Relaxed structures: P63/mmc Tb(0001) on Pm-3m TmIn3(100)

9 cells of Tb(0001) on 5 of TmIn3(100), with [1-100] along [011]; the film is strained by +2.3% and −1.6% in the plane and −0.2% along its normal. The learned potential PET-MAD placed the film on the substrate, for up to three pairs of terminations. DFT then relaxed up to 6 Å on each side of the interface, with the rest of the substrate held and the rest of the film rigid, and the same atoms of each slab alone.

The interface (In45Tb45Tm15), relaxed in r2SCAN+rVV10:
105
Lattice="4.5543 4.5543 0 -13.6629 9.1086 0 0 0 40.32" pbc="T T F"
In -2.281 2.277 7.405
In 2.273 2.277 7.405
In -6.835 6.831 7.405
In -2.281 6.831 7.405
In -6.835 11.386 7.405
Tm -4.559 4.555 7.548
Tm -0.005 4.555 7.548
Tm 4.549 4.555 7.548
Tm -9.114 9.109 7.548
Tm -4.559 9.109 7.548
In -0.005 2.279 9.783
In -2.283 4.554 9.785
In 2.272 4.554 9.785
In -9.113 6.833 9.783
In -4.559 6.833 9.783
In -0.005 6.833 9.783
In -11.391 9.108 9.785
In -6.837 9.108 9.785
In -2.283 9.108 9.785
In -9.113 11.388 9.783
Tm 0 0 12.121
In -2.277 2.277 12.121
In 2.277 2.277 12.121
Tm -4.554 4.554 12.121
Tm 0 4.554 12.121
In -6.831 6.831 12.121
In -2.277 6.831 12.121
Tm -9.109 9.109 12.121
Tm -4.554 9.109 12.121
In -6.831 11.386 12.121
In 0.006 2.27 14.393
In 2.284 4.546 14.396
In -2.284 4.561 14.393
In -9.107 6.832 14.372
In -4.548 6.826 14.397
In -0.007 6.84 14.39
In -11.393 9.119 14.398
In -6.828 9.108 14.374
In -2.269 9.102 14.398
In -9.116 11.397 14.394
Tm -0.001 4.559 16.577
Tm -9.098 9.106 16.584
Tm -4.558 9.119 16.597
Tm 0.002 0.005 16.662
In -2.278 2.277 16.742
Tm -4.551 4.557 16.656
In -6.82 6.824 16.734
In -6.837 11.396 16.724
In -2.283 6.843 16.814
In -11.377 11.384 16.828
In -9.104 6.835 18.919
In -6.843 9.102 18.911
In 0.018 2.321 18.998
In 2.237 4.541 19.002
In -2.24 4.58 18.982
In -0.021 6.797 18.993
In -11.35 9.092 19.036
In -9.096 11.352 19.047
In -4.57 6.855 19.059
In -2.305 9.119 19.051
Tb -0.027 4.591 21.314
Tb -8.822 8.815 21.313
Tb -4.931 9.466 21.336
Tb -11.255 11.24 21.535
Tb -3.679 3.686 21.631
Tb -2.491 7.039 21.557
Tb -1.024 1.033 21.677
Tb -6.277 6.244 21.68
Tb -7.531 12.07 21.701
Tb -1.491 3.195 24.345
Tb -9.988 7.168 24.338
Tb -6.598 8.33 24.337
Tb 2.004 4.161 24.379
Tb -4.08 5.71 24.389
Tb -0.472 6.661 24.375
Tb -3.021 9.166 24.383
Tb -12.62 9.698 24.387
Tb -9.152 10.734 24.385
Tb -1.057 1.069 27.158
Tb -3.587 3.599 27.158
Tb -0.045 4.611 27.158
Tb -6.117 6.129 27.158
Tb -2.575 7.141 27.158
Tb -8.647 8.659 27.158
Tb -5.105 9.671 27.158
Tb -11.177 11.19 27.158
Tb -7.635 12.202 27.158
Tb -1.537 3.115 30.012
Tb 2.006 4.127 30.012
Tb -4.067 5.645 30.012
Tb -0.524 6.657 30.012
Tb -10.139 7.163 30.012
Tb -6.597 8.175 30.012
Tb -3.055 9.187 30.012
Tb -12.669 9.693 30.012
Tb -9.127 10.705 30.012
Tb -1.059 1.051 32.741
Tb -3.589 3.581 32.741
Tb -0.047 4.593 32.741
Tb -6.12 6.111 32.741
Tb -2.577 7.123 32.741
Tb -8.65 8.641 32.741
Tb -5.107 9.653 32.741
Tb -11.18 11.171 32.741
Tb -7.638 12.184 32.741

The strained slab of P63/mmc Tb(0001) alone (Tb45), relaxed in r2SCAN+rVV10:
45
Lattice="4.5543 4.5543 0 -13.6629 9.1086 0 0 0 25.6" pbc="T T F"
Tb -1.034 1.09 7.215
Tb -3.565 3.618 7.215
Tb -0.024 4.635 7.219
Tb -6.096 6.149 7.219
Tb -2.556 7.162 7.223
Tb -8.624 8.685 7.216
Tb -5.079 9.697 7.212
Tb -11.154 11.211 7.214
Tb -7.611 12.223 7.214
Tb -1.513 3.152 9.953
Tb 2.032 4.167 9.951
Tb -4.043 5.683 9.954
Tb -0.499 6.697 9.953
Tb -10.114 7.203 9.95
Tb -6.57 8.215 9.951
Tb -3.031 9.227 9.952
Tb -12.646 9.73 9.95
Tb -9.102 10.745 9.951
Tb -1.031 1.111 12.804
Tb -3.562 3.641 12.804
Tb -0.02 4.653 12.804
Tb -6.092 6.171 12.804
Tb -2.55 7.184 12.804
Tb -8.622 8.702 12.804
Tb -5.08 9.714 12.804
Tb -11.152 11.232 12.804
Tb -7.61 12.244 12.804
Tb -1.512 3.157 15.659
Tb 2.031 4.169 15.659
Tb -4.042 5.687 15.659
Tb -0.499 6.699 15.659
Tb -10.114 7.205 15.659
Tb -6.572 8.217 15.659
Tb -3.03 9.229 15.659
Tb -12.644 9.735 15.659
Tb -9.102 10.747 15.659
Tb -1.034 1.093 18.388
Tb -3.564 3.623 18.388
Tb -0.022 4.635 18.388
Tb -6.095 6.153 18.388
Tb -2.552 7.165 18.388
Tb -8.625 8.684 18.388
Tb -5.082 9.696 18.388
Tb -11.155 11.214 18.388
Tb -7.612 12.226 18.388

The interface (In45Tb45Tm15), relaxed in r2SCAN+rVV10:
105
Lattice="4.5543 4.5543 0 -13.6629 9.1086 0 0 0 40.32" pbc="T T F"
In 0.006 2.274 7.282
In -2.274 4.551 7.282
In 2.28 4.551 7.282
In -9.102 6.828 7.282
In -4.548 6.828 7.282
In 0.006 6.828 7.282
In -11.383 9.106 7.282
In -6.829 9.106 7.282
In -2.274 9.106 7.282
In -9.102 11.382 7.282
In -2.277 2.278 9.63
In 2.277 2.278 9.63
In -6.831 6.832 9.63
In -2.277 6.832 9.63
In -6.831 11.387 9.63
Tm -4.554 4.553 9.77
Tm 0 4.553 9.77
Tm 4.555 4.553 9.77
Tm -9.108 9.107 9.77
Tm -4.554 9.107 9.77
In 0 2.277 12.035
In -6.831 4.554 12.035
In -2.277 4.554 12.035
In 2.277 4.554 12.035
In -9.109 6.831 12.035
In -4.554 6.831 12.035
In 0 6.831 12.035
In -11.386 9.109 12.035
In -6.831 9.109 12.035
In -9.109 11.386 12.035
In -2.27 2.285 14.321
In 2.274 2.274 14.324
Tm 4.548 4.548 14.311
Tm -4.559 4.551 14.309
Tm 0.01 4.567 14.317
In -6.833 6.829 14.327
In -2.281 6.829 14.325
Tm -9.103 9.111 14.309
Tm -4.557 9.109 14.308
In -6.83 11.387 14.323
In 0.001 2.281 16.592
In -2.284 4.545 16.596
In -6.831 4.568 16.616
In 2.29 4.562 16.633
In -9.131 6.817 16.608
In -4.54 6.843 16.597
In -0.003 6.845 16.63
In -11.375 9.122 16.586
In -6.836 9.088 16.617
In -9.099 11.387 16.626
Tm -0.044 4.511 18.775
Tm -4.532 4.624 18.796
Tm -9.158 9.076 18.793
Tm -4.55 9.081 18.812
Tm -13.579 9.166 18.786
In -6.875 6.828 19.035
In -2.216 6.877 19.046
In -6.875 11.302 19.035
In -2.354 2.219 19.069
In 2.361 2.365 19.062
Tb 2.308 4.579 21.552
Tb -7.112 5.014 21.634
Tb -0.143 6.963 21.557
Tb -9.745 7.346 21.645
Tb -6.534 8.679 21.606
Tb -8.847 11.252 21.578
Tb -1.28 3.584 21.73
Tb -3.794 6.227 21.72
Tb -12.288 10.092 21.768
Tb -2.663 2.078 24.427
Tb 0.873 3.111 24.448
Tb -1.679 5.671 24.445
Tb -7.691 7.106 24.436
Tb -10.216 9.644 24.442
Tb -6.772 10.731 24.429
Tb -5.16 4.596 24.483
Tb -4.234 8.232 24.456
Tb -9.27 13.234 24.5
Tb -1.214 3.549 27.245
Tb 2.328 4.561 27.245
Tb -7.287 5.067 27.245
Tb -3.744 6.079 27.245
Tb -0.202 7.091 27.245
Tb -9.817 7.598 27.245
Tb -6.274 8.61 27.245
Tb -12.347 10.128 27.245
Tb -8.805 11.14 27.245
Tb -2.706 2.053 30.099
Tb 0.836 3.065 30.099
Tb -5.236 4.583 30.099
Tb -1.694 5.595 30.099
Tb -7.766 7.113 30.099
Tb -4.224 8.125 30.099
Tb -10.297 9.643 30.099
Tb -6.754 10.655 30.099
Tb -9.285 13.185 30.099
Tb -1.217 3.531 32.828
Tb 2.325 4.543 32.828
Tb -7.289 5.049 32.828
Tb -3.747 6.061 32.828
Tb -0.205 7.073 32.828
Tb -9.819 7.579 32.828
Tb -6.277 8.592 32.828
Tb -12.349 10.11 32.828
Tb -8.807 11.122 32.828
